Relaxed surfaces of Bi5Se5S2 (C2/m)

Miller indices refer to the conventional cell with roughly a = 13.7 Å, b = 4.3 Å, c = 12.3 Å, beta = 106.8°. A slab's termination, or an adsorbate's site, needn't be the most stable one. Unless it was free, the lattice is the bulk crystal's, which may come from another functional.

A (001) slab (5 Bi, 2 S and 5 Se atoms), relaxed in r2SCAN with the first 3 atoms held:
12
Lattice="4.3097 0 0 -2.1548 6.8039 0 0 0 24.581" pbc="T T F"
Se 0 4.875 10.682
S 0 1.291 12.373
Bi 2.155 2.898 12.797
Se 2.155 5.457 7.267
Bi 0 3.796 8.211
Se 2.155 1.844 9.22
Bi 2.155 6.787 9.75
Se 0 4.941 14.165
Bi 0 0.096 14.911
Se 2.155 2.012 15.473
Bi 0 4.124 16.758
S 2.155 5.607 17.397

A (31-1) slab (20 Bi, 8 S and 20 Se atoms), relaxed in r2SCAN with the first 22 atoms held:
48
Lattice="9.3853 0 0 3.9073 11.8352 0 0 0 25.9005" pbc="T T F"
Bi 9.248 2.425 10.829
Se 6.331 4.548 10.897
Se 6.364 0.952 11.153
Bi 3.558 5.504 11.175
Bi 3.448 0.391 11.391
Se 10.095 6.308 11.391
Bi 7.246 7.112 11.607
Se 4.44 11.665 11.629
Se 4.473 8.069 11.886
Bi 10.941 10.192 11.954
S 8.291 9.798 12.434
S 8.929 3.014 13.466
Bi 6.28 2.62 13.947
Se 3.362 4.743 14.015
Se 3.395 1.147 14.272
Bi 9.975 5.7 14.294
Bi 0.48 0.586 14.509
Se 7.126 6.504 14.509
Se 6.949 0.025 14.747
Bi 4.277 7.308 14.725
Se 10.89 8.264 15.004
Bi 7.972 10.387 15.072
S 5.5 2.717 7.491
Bi 2.957 2.666 7.975
Se 9.057 4.404 7.97
Se 9.169 1.025 8.139
Bi 6.323 0.252 8.297
Bi 6.464 5.258 8.252
Se 3.328 5.672 8.258
Se 7.331 11.687 8.557
Bi 10.105 6.805 8.685
Bi 4.402 10.353 8.851
Se 7.32 7.933 8.993
S 11.288 9.622 9.328
S 2.544 2.868 10.574
S 5.291 9.944 15.326
S 5.933 3.191 16.572
Se 9.9 4.879 16.908
Bi 3.433 2.459 17.05
Bi 7.115 6.007 17.216
Se 0.504 1.125 17.343
Bi 6.99 0.725 17.604
Se 4.507 7.14 17.642
Bi 10.757 7.554 17.649
Se 8.052 11.787 17.761
Se 8.163 8.408 17.93
Bi 4.879 10.146 17.925
S 11.721 10.095 18.41

A (51-2) slab (25 Bi, 10 S and 25 Se atoms), relaxed in r2SCAN with the first 23 atoms held:
60
Lattice="12.4635 0 0 -3.6874 12.1976 0 0 0 26.7275" pbc="T T F"
Se 7.612 1.513 11.197
Se -2.24 9.63 11.518
Bi 3.886 10.804 11.677
Bi 0.062 7.346 11.787
S 1.268 4.91 11.934
Se 4.016 7.89 12.225
S 6.763 10.869 12.515
Bi 7.969 8.433 12.663
Bi 4.145 4.975 12.772
Se 10.271 6.149 12.931
Se 4.106 2.069 13.252
Bi -0.745 3.582 13.364
Se 6.867 5.094 13.475
Se 0.702 1.014 13.797
Bi 6.828 2.188 13.955
Bi -0.683 10.927 14.065
S 0.522 8.492 14.212
Se 3.27 11.471 14.503
S 9.706 2.253 14.794
Bi 7.224 12.015 14.941
Bi 3.4 8.557 15.05
Se -2.937 9.73 15.209
Se 3.361 5.65 15.531
Bi 2.322 0.31 7.489
Se 5.053 0.794 7.602
S -0.859 9.981 7.588
Se 8.229 11.278 8.338
Bi 1.811 10.149 8.369
Bi 9.486 8.939 8.809
Se 1.746 7.314 8.918
Se 4.669 10.195 9.035
Bi 0.303 4.29 9.503
Se -1.631 6.083 9.504
Bi 4.387 7.479 9.469
S 2.088 1.404 9.803
Se 5.185 4.376 9.953
S 7.369 7.408 10.344
Bi 4.886 1.494 10.427
Se 10.92 2.537 10.428
Bi 7.762 4.825 10.83
Bi 12.364 0.185 10.873
Se 1.136 10.726 10.944
Bi -1.373 6.89 15.65
Se 0.015 4.521 15.836
Se 6.196 8.681 15.767
Bi 1.974 2.02 16.461
S -0.284 12.014 16.541
Bi 5.96 5.963 16.568
Se 6.497 2.823 16.903
S 8.897 5.871 17.074
Bi 2.771 11.901 17.246
Bi 9.182 2.678 17.32
Se -0.199 0.798 17.491
Se 2.734 9.107 17.724
Bi -2.32 10.57 17.832
Se 9.045 0.001 17.933
Se -0.623 8.122 18.279
Bi 5.49 8.593 18.366
S 8.197 9.08 19.171
Bi 9.624 6.986 19.254

A (101) slab (15 Bi, 6 S and 15 Se atoms), relaxed in r2SCAN with the first 12 atoms held:
36
Lattice="4.3097 0 0 0 20.7578 0 0 0 25.3961" pbc="T T F"
Se 2.155 19.461 11.102
S 0 2.478 11.386
Se 0 6.387 12.035
Bi 2.155 8.382 12.276
Bi 2.155 3.558 12.649
Bi 0 0 12.698
Se 0 10.379 12.698
Bi 2.155 17.199 12.747
Bi 2.155 12.376 13.12
Se 0 14.371 13.361
S 0 18.28 14.01
Se 2.155 1.296 14.294
Se 0 13.451 7.473
S 2.155 17.518 7.496
Se 2.155 0.864 8.262
Bi 0 2.524 8.654
Bi 2.155 14.91 8.651
Bi 0 18.439 8.84
Se 2.155 4.864 9.081
Bi 0 6.693 9.322
Se 2.155 8.969 9.407
Bi 0 11.293 9.506
S 2.155 12.726 10.401
Se 0 16.322 10.572
Se 0 4.435 14.824
S 2.155 8.032 14.995
Bi 0 9.465 15.89
Se 2.155 11.789 15.989
Bi 0 14.065 16.075
Se 2.155 15.894 16.315
Bi 0 2.318 16.557
Bi 2.155 5.848 16.745
Bi 0 18.234 16.743
Se 2.155 19.894 17.135
S 2.155 3.24 17.9
Se 0 7.307 17.923

A (31-2) slab (20 Bi, 8 S and 20 Se atoms), relaxed in r2SCAN with the first 15 atoms held:
48
Lattice="9.3853 0 0 0.9388 12.4281 0 0 0 26.042" pbc="T T F"
Se 3.395 3.398 11.447
Bi 0.48 2.914 11.818
Se 6.949 2.431 12.189
Bi 4.065 1.087 12.873
S 5.961 5.975 13.169
Se 9.779 7.786 13.266
Bi 7.006 8.782 13.296
Se 4.158 9.614 13.303
Bi 1.309 10.447 13.31
Se 7.921 11.442 13.34
S 1.415 0.825 13.437
Bi 3.311 5.714 13.733
Se 0.427 4.37 14.417
Bi 6.896 3.886 14.788
Se 3.981 3.402 15.159
S 7.75 11.744 7.203
Se 9.816 7.483 7.434
Bi 7.087 9.186 7.515
Se 4.3 9.827 7.507
S 2.435 4.369 7.608
Bi 3.588 6.907 7.627
Bi 9.256 4.82 7.882
Se 6.212 6.226 7.883
Se 6.104 2.687 8.439
Bi 3.225 2.148 8.919
Se 0.347 1.786 9.314
Bi 6.959 0.269 9.516
Se 7.318 9.418 10.181
Bi 4.188 9.791 10.224
Se 3.286 6.989 10.312
Bi 9.909 8.014 10.316
S 8.872 5.24 10.439
Se 1.527 10.664 10.404
S 5.189 12.404 10.44
Bi 6.203 4.638 10.49
Bi 1.032 1.502 15.989
S 2.925 6.976 15.956
Se 6.949 8.647 16
Bi 4.221 9.825 16.015
Bi 7.846 11.477 16.062
Se 5.234 12.374 16.096
S 7.854 1.64 16.191
Se 1.589 11.092 16.29
Bi 0.559 5.855 16.708
Se 7.031 5.17 17.435
Bi 4.092 4.577 17.925
Se 1.378 3.853 18.29
Bi 6.31 3.037 18.948

A (21-1) slab (30 Bi, 12 S and 30 Se atoms), relaxed in r2SCAN with the first 30 atoms held:
72
Lattice="13.0415 0 0 6.4602 14.7557 0 0 0 25.5704" pbc="T T F"
S 5.445 3.841 10.83
Bi 13.813 12.37 10.771
Se 6.082 12.985 10.927
Se 2.133 1.022 11.044
S 15.811 10.165 11.141
Bi 7.443 1.637 11.199
Se 15.846 14.378 11.49
Bi 6.2 6.252 11.843
Bi 12.538 1.324 11.928
Bi 2.848 3.788 11.885
Se 9.369 3.788 11.885
Se 9.352 7.954 12.28
Bi 11.295 5.939 12.571
S 9.387 12.166 12.63
Se 3.564 6.554 12.727
Se 6.075 9.346 12.844
S 13.293 3.734 12.941
Bi 11.385 9.961 12.999
Se 13.328 7.947 13.29
Bi 10.142 14.577 13.642
Bi 16.48 9.649 13.728
Bi 6.791 12.113 13.685
Se 13.311 12.113 13.685
Se 6.834 1.523 14.08
S 6.869 5.735 14.429
Bi 15.238 14.264 14.371
Se 1.046 0.123 14.526
Se 3.557 2.915 14.644
S 17.235 12.059 14.741
Bi 8.867 3.53 14.799
Se 7.609 13.772 7.517
S 4.003 1.778 7.585
Bi 12.793 14.698 7.818
Se 7.612 2.278 8.231
Se 14.754 12.767 8.221
Bi 4.903 4.058 8.299
Bi 1.407 1.613 8.403
Bi 18.088 13.343 8.464
Se 8.002 6.064 8.969
S 7.978 10.147 9.042
Se 4.924 7.509 9.204
Bi 10.003 4.159 9.253
Se 2.282 4.675 9.261
S 11.869 1.852 9.532
Bi 9.778 8.069 9.56
Se 11.958 6.087 9.809
Bi 5.385 10.429 9.79
Bi 9.217 12.247 9.903
Se 11.555 10.61 10.002
Bi 15.56 7.525 10.301
Se 11.876 14.438 10.384
Se 10.804 1.463 15.186
Bi 7.12 8.376 15.269
Se 11.125 5.291 15.569
Bi 13.463 3.654 15.668
Bi 4.254 5.472 15.78
Se 10.722 9.813 15.761
Bi 12.903 7.831 16.01
S 10.812 14.049 16.038
Se 7.357 11.226 16.309
Bi 12.678 11.741 16.317
Se 4.715 8.392 16.367
S 14.703 5.754 16.528
Se 14.679 9.837 16.602
Bi 4.593 2.558 17.106
Bi 8.232 14.288 17.167
Se 7.926 3.134 17.349
Bi 17.778 11.842 17.271
Se 15.068 13.622 17.34
Bi 9.888 1.203 17.752
S 18.677 14.122 17.986
Se 2.03 2.129 18.053

A (310) slab (20 Bi, 8 S and 20 Se atoms), relaxed in r2SCAN with the first 16 atoms held:
48
Lattice="9.3853 0 0 -2.5095 12.0503 0 0 0 26.4912" pbc="T T F"
S 4.843 8.817 11.051
Se -0.086 3.525 11.27
Bi 6.527 4.377 11.786
Se 3.678 5.098 12.203
Bi 0.829 5.819 12.619
Se 7.441 6.67 13.136
S 2.513 1.379 13.355
Se 3.854 11.418 13.65
Bi -0.137 0.874 13.717
Bi 0.939 10.814 13.734
Bi 4.524 8.704 13.751
Se -1.977 10.21 13.819
S 1.875 8.198 14.113
Se 6.331 2.907 14.332
Bi 3.558 3.759 14.849
Se 0.709 4.48 15.265
Bi 0.644 10.013 7.52
Se 2.709 0.622 7.568
S 8.463 2.449 7.606
Bi 6.62 11.82 7.567
Se 3.837 11.452 7.739
Bi 5.91 2.421 7.959
S -1.739 9.192 8.053
Se 2.626 3.995 8.407
Bi 0.018 4.783 8.847
Se 6.279 5.19 8.904
Bi 3.686 6.181 9.661
Se 0.901 7.2 10.207
Bi 2.717 1.277 10.3
Se 6.814 11.968 10.383
S 5.416 1.929 10.463
Bi 3.813 11.324 10.588
Se 0.992 10.652 10.71
Bi -1.881 9.28 10.758
Bi 7.257 5.19 15.794
Se 4.507 6.107 16.221
S 9.044 0.817 16.352
Bi 6.537 0.147 16.743
Bi -1.937 10.108 16.739
Se 0.913 10.856 16.675
Bi 1.519 8.14 16.75
Se 4.578 9.514 16.763
S -1.015 7.635 17.011
Se 3.598 2.447 17.335
Bi 0.56 3.387 17.799
Se 7.307 3.839 18.218
Bi 4.179 4.765 18.574
Se 1.646 5.618 19.018

A (31-2) slab (20 Bi, 8 S and 20 Se atoms), relaxed in r2SCAN with the first 15 atoms held:
48
Lattice="9.3853 0 0 0.9388 12.4281 0 0 0 26.6061" pbc="T T F"
Se 3.395 3.398 11.447
Bi 0.48 2.914 11.818
Se 6.949 2.431 12.189
Bi 4.065 1.087 12.873
S 5.961 5.975 13.169
Se 9.779 7.786 13.266
Bi 7.006 8.782 13.296
Se 4.158 9.614 13.303
Bi 1.309 10.447 13.31
Se 7.921 11.442 13.34
S 1.415 0.825 13.437
Bi 3.311 5.714 13.733
Se 0.427 4.37 14.417
Bi 6.896 3.886 14.788
Se 3.981 3.402 15.159
S 2.403 4.452 7.658
Bi 9.354 3.899 7.989
Se 6.078 2.868 8.341
Bi 3.368 2.312 8.837
Se 0.375 1.512 9.149
Bi 6.821 0.842 9.974
S 8.9 5.132 10.294
Se 6.934 8.206 10.254
Se 3.312 6.871 10.477
Bi 9.942 7.799 10.533
Se 1.46 10.524 10.541
S 5.256 12.405 10.463
Bi 6.095 5.563 10.584
Bi 4.187 9.447 10.587
Bi 1.235 2.317 16.08
S 7.888 1.632 16.173
S 3.218 6.835 16.241
Se 6.861 8.591 16.179
Bi 7.816 11.297 16.308
Bi 4.205 9.464 16.408
Se 1.081 9.972 16.431
Se 5.062 12.302 16.356
Bi 0.722 6.752 17.122
Se 6.936 5.027 17.342
Bi 4.177 4.742 17.92
Se 1.186 4.189 18.139
Bi 7.495 2.338 18.66
Se 1.313 0.669 19.022
Bi 1.375 10.552 19.05
Se 4.053 9.471 19.118
Se 8.026 11.909 19.14
Bi 4.968 12.337 19.057
S 4.957 2.493 19.242

A (31-2) slab (30 Bi, 12 S and 30 Se atoms), relaxed in r2SCAN with the first 15 atoms held:
72
Lattice="9.3853 0 0 0.9388 12.4281 0 0 0 32.545" pbc="T T F"
Se 0.427 4.37 14.417
Bi 6.896 3.886 14.788
Se 3.981 3.402 15.159
Bi 1.097 2.058 15.843
S 2.992 6.946 16.138
Se 6.811 8.757 16.236
Bi 4.038 9.753 16.265
Se 1.189 10.586 16.273
Bi 7.725 11.418 16.28
Se 4.953 12.414 16.309
S 7.832 1.797 16.407
Bi 9.728 6.685 16.703
Se 6.844 5.341 17.386
Bi 3.928 4.857 17.757
Se 1.012 4.374 18.128
S 2.603 4.641 7.636
Bi 9.568 3.944 7.876
Se 6.321 2.958 8.452
Bi 3.533 2.465 8.748
Se 0.647 1.599 9.11
Bi 6.957 0.54 9.593
S 9.073 5.168 10.147
S 5.39 12.391 10.113
Bi 0.668 8.035 10.433
Se 6.843 8.294 10.399
Bi 4.339 9.486 10.375
Se 1.373 10.712 10.419
Se 3.213 7.034 10.642
Bi 6.444 4.85 10.83
Se 3.571 3.376 11.371
Bi 0.545 2.964 11.747
Se 7.104 2.511 12.157
Bi 4.105 0.763 12.598
Se 4.367 10.2 13.022
Se 9.76 7.861 13.133
Bi 6.988 8.787 13.186
Bi 1.223 10.687 13.203
S 1.421 0.879 13.322
Se 7.932 11.507 13.28
S 5.846 6.087 13.402
Bi 3.268 5.665 13.737
Bi 7.457 2.977 18.798
Se 3.987 9.685 19.011
Bi 3.934 0.033 19.096
Se 1.244 0.946 19.149
S 9.392 7.971 19.084
Se 7.872 11.868 19.149
S 4.882 2.708 19.226
Bi 1.17 10.749 19.159
Bi 6.723 7.582 19.598
Se 3.91 6.399 20.272
Bi 1.084 6.002 20.814
Se 7.492 5.428 21.224
Bi 4.691 4.357 22.029
S 6.683 8.865 22.007
S 1.985 3.689 22.112
Bi 0.983 0.868 22.212
Se 7.591 1.883 22.223
Se 0.976 10.649 22.175
Bi 7.72 11.514 22.154
Se 4.554 11.968 22.239
Bi 4.242 8.839 23.007
Se 1.084 7.089 23.405
Bi 7.668 6.815 23.754
Se 4.701 6.237 24.031
Bi 1.537 4.34 24.596
Se 4.734 2.629 24.847
Bi 3.936 0.03 24.87
Bi 7.449 1.871 24.922
Se 1.117 1.457 24.993
S 8.363 4.519 25.006
Se 7.51 11.489 24.958

A (511) slab (25 Bi, 10 S and 25 Se atoms), relaxed in r2SCAN with the first 24 atoms held:
60
Lattice="12.7427 0 0 1.7957 12.9173 0 0 0 25.6616" pbc="T T F"
Bi 9.373 2.414 11.059
Bi 10.814 7.359 11.328
Bi 0 0 11.412
S 12.054 2.718 11.421
Se 6.496 4.559 11.438
Se 0.898 6.459 11.412
Se 8.043 8.358 11.385
S 2.485 10.2 11.402
Bi 3.725 5.559 11.496
Bi 5.165 10.503 11.765
Se 2.876 0.316 12.119
Se 8.018 11.67 12.809
Bi 5.729 1.483 13.163
Bi 7.17 6.427 13.432
S 8.41 1.786 13.525
Se 2.852 3.628 13.543
Se 9.997 5.527 13.516
Se 4.399 7.427 13.489
S 11.584 9.268 13.507
Bi 10.894 11.986 13.516
Bi 12.824 4.627 13.6
Bi 1.521 9.572 13.869
Se 13.771 12.302 14.223
Se 4.374 10.739 14.913
Se 1.077 6.12 7.393
Bi 11.348 7.082 7.414
Se 0.738 0.606 8.724
Bi 0.487 3.463 9.112
Se 11.805 9.129 9.122
Bi 1.758 8.222 9.198
Se 10.225 5.457 9.265
S 6.162 11.058 9.35
S 3.017 3.554 9.448
Bi 3.492 0.906 9.481
Bi 7.095 6.571 9.573
Se 4.654 7.683 9.706
Bi 8.619 11.678 9.995
Se 6.424 1.411 10.124
Se 11.708 12.68 10.655
S 7.981 8.493 15.306
Bi 3.584 5.571 15.585
Se 13.506 6.465 15.666
S 4.907 1.044 15.82
Bi 2.302 1.399 15.811
Bi 7.193 11.23 15.783
Se 11.88 2.801 15.921
Bi 9.27 4.065 15.884
Se 6.471 4.983 15.886
Bi 10.669 8.734 16.042
Se 10.086 11.474 16.298
Se 13.544 9.693 16.921
Bi 13.328 12.37 17.037
Bi 6.942 7.371 17.448
S 4.316 7.444 17.536
Bi 3.873 10.113 17.498
Se 2.662 3.47 17.552
Bi 12.83 4.642 17.611
Se 9.999 6.017 17.583
S 2.971 12.894 17.852
Se 6.554 10.346 18.308

A (20-3) slab (30 Bi, 12 S and 30 Se atoms), relaxed in r2SCAN with the first 26 atoms held:
72
Lattice="8.6194 0 0 2.1548 20.6599 0 0 0 26.1301" pbc="T T F"
Se 2.155 17.034 11.12
Se 6.465 17.034 11.12
Se 4.31 13.468 11.502
Se 8.619 13.468 11.502
S 2.155 9.86 11.955
S 6.465 9.86 11.955
Se 2.155 5.862 12.408
Se 6.465 5.862 12.408
Bi 4.31 8.298 12.526
Bi 8.619 8.298 12.526
Bi 4.31 15.941 12.844
Bi 8.619 15.941 12.844
Bi 4.31 3.913 13.065
Bi 8.619 3.913 13.065
Bi 2.155 12.546 13.287
Bi 6.465 12.546 13.287
Bi 2.155 20.188 13.604
Bi 6.465 20.188 13.604
Se 2.155 1.965 13.722
Se 6.465 1.965 13.722
S 4.31 18.627 14.175
S 8.619 18.627 14.175
Se 2.155 15.019 14.629
Se 6.465 15.019 14.629
Se 4.31 11.452 15.01
Se 8.619 11.452 15.01
Se 2.136 19.176 7.498
Se 6.483 19.176 7.496
Se 6.466 2.589 7.566
S 4.31 15.635 8.064
S 8.619 15.639 8.053
Se 4.36 11.478 8.623
Se 8.575 11.482 8.626
Bi 4.444 1.098 8.936
Bi 8.484 1.094 8.937
Bi 8.616 18.213 9.031
Bi 4.311 18.423 9.144
Bi 2.156 9.786 9.205
Bi 6.468 9.887 9.158
Bi 2.191 14.782 9.403
Bi 6.418 14.762 9.406
Bi 6.466 4.801 9.588
Bi 2.157 5.597 9.729
Se 4.233 7.535 9.794
Se 8.697 7.536 9.796
S 4.229 3.555 10.306
S 8.701 3.554 10.308
Se 6.463 0.141 10.616
Se 2.158 0.084 10.746
Se 2.152 7.743 15.385
Se 6.467 7.686 15.515
S 4.228 4.273 15.822
S 8.7 4.272 15.824
Se 0.076 0.292 16.337
Se 4.232 0.291 16.335
Bi 2.153 2.23 16.401
Bi 6.463 3.026 16.542
Bi 4.273 13.705 16.727
Bi 8.666 13.725 16.724
Bi 4.309 18.701 16.925
Bi 2.154 10.064 16.986
Bi 8.616 18.599 16.972
Bi 6.468 10.273 17.1
Bi 4.446 6.733 17.193
Bi 8.485 6.729 17.194
Se 2.105 17.009 17.507
Se 6.509 17.005 17.505
S 6.465 12.848 18.077
S 2.155 12.851 18.066
Se 6.463 5.238 18.564
Se 4.329 9.311 18.632
Se 8.601 9.311 18.634

A (510) slab (25 Bi, 10 S and 25 Se atoms), relaxed in r2SCAN with the first 23 atoms held:
60
Lattice="12.3088 0 0 1.9134 12.5983 0 0 0 25.3896" pbc="T T F"
S 9.557 3.407 11.041
Se 12.305 0.777 11.222
Bi 9.512 0.702 11.346
Se 8.84 10.783 11.342
Bi 7.441 8.193 11.459
Se 6.154 5.529 11.697
Bi 4.868 2.864 11.936
Bi 2.797 10.355 12.049
Se 3.469 0.274 12.052
Se 12.312 10.28 12.172
S 2.751 7.651 12.353
Bi 12.309 7.371 12.814
S 9.557 7.092 13.275
Se 12.305 4.463 13.456
Se 6.927 1.87 13.576
Bi 9.512 4.388 13.579
Bi 7.441 11.878 13.692
Se 6.154 9.214 13.931
Bi 4.868 6.55 14.169
Bi 0.883 1.442 14.282
Se 3.469 3.96 14.286
Se 10.399 1.368 14.406
S 2.751 11.336 14.587
Bi 6.943 8.463 7.523
Se 8.483 10.666 7.522
Se 12.386 2.971 7.729
Se 5.038 5.606 7.712
S 2.773 0.337 8.091
Bi 3.512 2.986 8.127
Bi 0.196 0.306 8.432
S 11.383 12.588 8.817
Se 8.721 7.072 8.966
Bi 11.219 10.051 8.962
Bi 7.132 4.74 9.115
Se 1.858 9.734 9.064
Se 5.859 1.967 9.253
Bi 6.802 11.819 9.588
Bi 2.67 7.146 9.703
Se 5.424 9.163 9.73
Se 12.251 6.601 9.927
Bi 12.331 3.792 10.304
S 2.761 4.015 10.37
Bi 12.317 10.951 15.1
S 9.568 10.701 15.327
Se 12.338 8.15 15.723
Bi 5.621 2.812 15.825
Se 6.922 5.563 15.887
Bi 9.572 7.85 15.87
Bi 12.937 4.948 16.136
Bi 5.013 10.269 16.351
Se 4.668 0.182 16.546
Se 10.284 5.05 16.62
S 0.954 2.409 16.747
Se 3.647 7.697 16.657
Bi 10.396 1.85 17.208
S 7.729 1.886 17.46
Bi 9.148 11.941 17.589
Se 7.154 9.111 17.877
Se 12.206 11.812 17.862
Bi 5.773 6.842 18.027

A (42-1) slab (30 Bi, 12 S and 30 Se atoms), relaxed in r2SCAN with the first 30 atoms held:
72
Lattice="12.4635 0 0 -5.1394 15.266 0 0 0 25.249" pbc="T T F"
S 7.509 6.896 10.645
Se 4.67 10.027 10.738
Se 8.074 11.214 10.723
Se 1.818 13.086 10.871
Se 4.106 0.88 11.004
Se -4.438 14.959 11.019
S 1.268 4.011 11.097
Bi 5.772 13.377 11.506
Bi 6.828 0.671 11.686
Bi 11.718 2.182 11.781
Bi 4.145 3.694 11.876
Bi 0.062 6.254 12.056
S 9.706 0.354 12.465
Se 10.271 4.672 12.543
Se 6.867 3.485 12.558
Se 4.016 6.545 12.691
Se -2.24 8.417 12.839
Se 1.164 9.604 12.824
S -1.675 12.735 12.917
Bi 7.969 6.835 13.326
Bi 3.886 9.396 13.506
Bi 8.776 10.907 13.601
Bi 1.203 12.418 13.696
Bi -2.88 14.979 13.876
S 6.763 9.079 14.285
Se 3.925 12.21 14.378
Se 7.329 13.396 14.364
Se 6.213 0.003 14.512
Se 3.361 3.062 14.645
Se -0.043 1.875 14.659
Se 2.685 11.111 7.393
Se -3.631 12.812 7.418
Se -0.259 14.079 7.551
S 2.075 1.694 7.762
Bi 12.408 0.022 8.312
Bi 7.214 10.806 8.252
Bi 2.534 13.618 8.272
Bi 4.854 1.471 8.436
Bi 1.39 4.048 8.496
S -0.896 10.473 8.835
Se 4.218 4.445 8.997
S 5.275 13.538 9
Se 11.178 2.588 9.071
Se -1.371 6.464 9.167
Se 7.574 1.585 9.262
Se 1.854 7.438 9.316
Bi -1.779 12.765 9.516
Bi -2.943 8.955 9.602
Bi 1.935 10.155 9.849
Bi 4.483 7.231 9.903
Bi 9.141 4.865 9.991
S 0.488 6.07 14.701
Bi 6.161 3.021 15.177
Bi -1.024 8.202 15.32
Bi 3.535 5.879 15.475
Bi 9.888 0.3 15.737
Bi 10.904 4.159 15.744
Se 6.198 5.637 16.005
Se 9.462 6.664 16.244
Se -3.13 10.521 16.327
Se 0.402 11.78 16.34
S 8.853 2.553 16.397
S -2.303 14.811 16.406
Se 3.862 8.608 16.503
Bi 6.685 9.002 16.871
Bi 3.408 11.566 16.986
Bi 0.502 14.376 16.988
Bi -4.276 13.113 17.07
Bi 0.709 2.37 17.159
S 6.003 11.381 17.661
Se 3.254 14.237 17.8
Se 11.643 0.305 17.945
